Relaxed crystal structures

GaSe (P63mc), relaxed in r2SCAN+rVV10:
{"group": "P6_3mc", "cell": {"a": 3.755, "c": 32.186}, "sites": [["Ga", "2a", 0, 0, 0], ["Ga", "2a", 0, 0, 0.0755], ["Ga", "2b", "1/3", "2/3", 0.2496], ["Ga", "2b", "1/3", "2/3", 0.3252], ["Se", "2a", 0, 0, 0.2137], ["Se", "2a", 0, 0, 0.3611], ["Se", "2b", "1/3", "2/3", 0.464], ["Se", "2b", "1/3", "2/3", 0.6115]]}

Mg3Ga4Se9 (P-3m1), relaxed in r2SCAN+rVV10:
{"group": "P-3m1", "cell": {"a": 3.884, "c": 28.786}, "sites": [["Mg", "1a", 0, 0, 0], ["Se", "2d", "1/3", "2/3", 0.049], ["Ga", "2d", "1/3", "2/3", 0.129], ["Se", "2d", "2/3", "1/3", 0.1665], ["Se", "2c", 0, 0, 0.2791], ["Ga", "2d", "2/3", "1/3", 0.3165], ["Se", "2d", "2/3", "1/3", 0.3966], ["Mg", "2d", "1/3", "2/3", 0.4447], ["Se", "1b", 0, 0, 0.5]]}

Ga7As5Se2I2 (Imm2), relaxed in r2SCAN+rVV10:
{"group": "Imm2", "cell": {"a": 3.972, "b": 36.869, "c": 5.622}, "sites": [["Ga", "2a", 0, 0, 0], ["As", "2b", 0, 0.5, 0.7512], ["Ga", "4d", 0, 0.4457, -0.0008], ["As", "4d", 0, 0.0544, 0.7511], ["Ga", "4d", 0, 0.1087, 0.0004], ["As", "4d", 0, 0.3913, 0.7526], ["Ga", "4d", 0, 0.3379, 0.0089], ["Se", "4d", 0, 0.1649, 0.773], ["I", "4d", 0, 0.2806, 0.7702]]}

Ga7As5Se2Br2 (Imm2), relaxed in r2SCAN+rVV10:
{"group": "Imm2", "cell": {"a": 3.947, "b": 35.549, "c": 5.609}, "sites": [["Ga", "2a", 0, 0, 0], ["As", "2b", 0, 0.5, 0.7524], ["Ga", "4d", 0, 0.4436, -0.0007], ["As", "4d", 0, 0.0566, 0.7525], ["Ga", "4d", 0, 0.1131, 0.0004], ["As", "4d", 0, 0.3871, 0.7541], ["Ga", "4d", 0, 0.3319, 0.0112], ["Se", "4d", 0, 0.1718, 0.7761], ["Br", "4d", 0, 0.2785, 0.7804]]}

Ga7Sb5Se2I2 (Imm2), relaxed in r2SCAN+rVV10:
{"group": "Imm2", "cell": {"a": 4.205, "b": 38.197, "c": 5.982}, "sites": [["Ga", "2a", 0, 0, 0], ["Sb", "2b", 0, 0.5, 0.7569], ["Ga", "4d", 0, 0.4428, -0.001], ["Sb", "4d", 0, 0.0578, 0.7579], ["Ga", "4d", 0, 0.1159, -0.0008], ["Sb", "4d", 0, 0.3852, 0.76], ["Ga", "4d", 0, 0.3319, 0.0387], ["Se", "4d", 0, 0.1696, 0.7788], ["I", "4d", 0, 0.2769, 0.81]]}

Cd2Ga5As5I4 (Imm2), relaxed in r2SCAN+rVV10:
{"group": "Imm2", "cell": {"a": 4.065, "b": 39.634, "c": 5.74}, "sites": [["Ga", "2a", 0, 0, 0], ["As", "2b", 0, 0.5, 0.7462], ["Ga", "4d", 0, 0.4499, -0.0014], ["As", "4d", 0, 0.0496, 0.742], ["Ga", "4d", 0, 0.0965, 0.0151], ["As", "4d", 0, 0.4, 0.7519], ["Cd", "4d", 0, 0.34, 0.9366], ["I", "4d", 0, 0.1577, 0.8153], ["I", "4d", 0, 0.2783, 0.772]]}

Ga5Sn2As7I2 (Imm2), relaxed in r2SCAN+rVV10:
{"group": "Imm2", "cell": {"a": 4.045, "b": 37.099, "c": 5.693}, "sites": [["Ga", "2a", 0, 0, 0], ["As", "2b", 0, 0.5, 0.747], ["Ga", "4d", 0, 0.447, 0.0019], ["As", "4d", 0, 0.054, 0.7489], ["Ga", "4d", 0, 0.1092, -0.0099], ["As", "4d", 0, 0.3947, 0.7396], ["Sn", "4d", 0, 0.3394, 0.0282], ["As", "4d", 0, 0.1691, 0.8104], ["I", "4d", 0, 0.2793, 0.7548]]}
